Relaxed point defects in RuTaO5 (Cc)

Each is one defect in a periodic cell, named by the atoms that it adds and removes. Nearby atoms may have rearranged, and its site needn't be the most stable one. Unless it was free, the lattice is the bulk crystal's, which may come from another functional.

One O vacancy (O59Ru12Ta12, net moment 2 μB), relaxed in r2SCAN:
83
Lattice="2.4602 0 -10.5018 -7.5683 7.1579 5.2133 7.5683 7.1579 -5.2133" pbc="T T T"
O 5.469 9.902 -12.55
Ta 7.364 6.013 -12.024
Ru 4.504 3.573 -11.702
Ru 4.478 8.323 -11.698
O 6.31 7.535 -11.275
O 3.817 2.137 -10.678
O 3.764 6.913 -10.736
O 3.791 11.648 -10.675
O 4.832 4.459 -9.92
O 4.811 9.214 -9.917
Ta 6.768 8.322 -9.394
O 2.15 0.46 -9.323
O 2.143 5.261 -9.342
O 2.132 10.01 -9.315
Ru 3.908 6.021 -9.093
Ru 3.869 10.749 -9.071
O 5.733 6.802 -8.648
O 3.171 2.643 -8.064
O 3.218 7.435 -8.066
O 3.188 12.185 -8.047
O 0.431 2.065 -7.805
O 0.421 6.862 -7.796
O 0.399 11.64 -7.841
O 4.222 5.168 -7.355
O -2.093 7.454 -7.254
O 4.218 9.884 -7.283
Ta -0.23 3.589 -6.81
Ta 6.196 6.036 -6.777
Ta -0.133 8.404 -6.782
O 1.537 4.29 -6.69
O 1.579 9.12 -6.671
O 1.533 13.867 -6.69
Ru 3.313 3.704 -6.565
Ru -3.063 5.907 -6.456
Ru 3.299 8.331 -6.458
O -1.241 9.91 -6.053
O -1.247 5.134 -6.037
O 5.109 7.531 -6.032
O 2.593 6.898 -5.442
O 2.578 11.689 -5.422
O -0.176 2.712 -5.185
O -0.193 7.476 -5.164
O -0.201 12.236 -5.207
O 3.524 4.39 -4.705
O -2.741 6.824 -4.693
O 3.608 9.219 -4.657
Ta -0.819 5.942 -4.17
Ta -0.811 10.71 -4.185
O 0.915 5.238 -4.057
Ta 5.518 8.328 -4.143
O 0.927 10.02 -4.059
O 0.89 0.43 -4.046
Ru -3.693 8.376 -3.869
Ru 2.641 5.996 -3.834
Ru 2.663 10.771 -3.823
O -1.878 4.408 -3.431
O 4.472 6.789 -3.412
O -1.88 9.192 -3.426
O 1.972 2.577 -2.779
O 1.972 7.426 -2.818
O 1.966 12.19 -2.788
O -0.815 2.09 -2.562
O -0.824 11.639 -2.57
O -0.834 6.845 -2.54
O 2.978 5.102 -2.053
O -3.376 7.489 -2.085
Ta -1.425 3.62 -1.555
Ta -1.445 8.381 -1.561
O 0.319 4.315 -1.454
O 0.284 9.098 -1.451
O 0.341 13.884 -1.401
Ru -4.304 5.94 -1.24
O -2.481 5.16 -0.804
O -2.601 9.879 -0.799
O -1.494 12.206 0.011
O -1.432 2.705 0.062
O -1.466 7.517 0.079
O -4 6.892 0.531
Ta -2.024 5.948 1.071
Ta -2.077 10.686 1.074
Ru -4.917 8.26 1.574
O -3.091 4.429 1.815
O -3.083 9.171 1.868
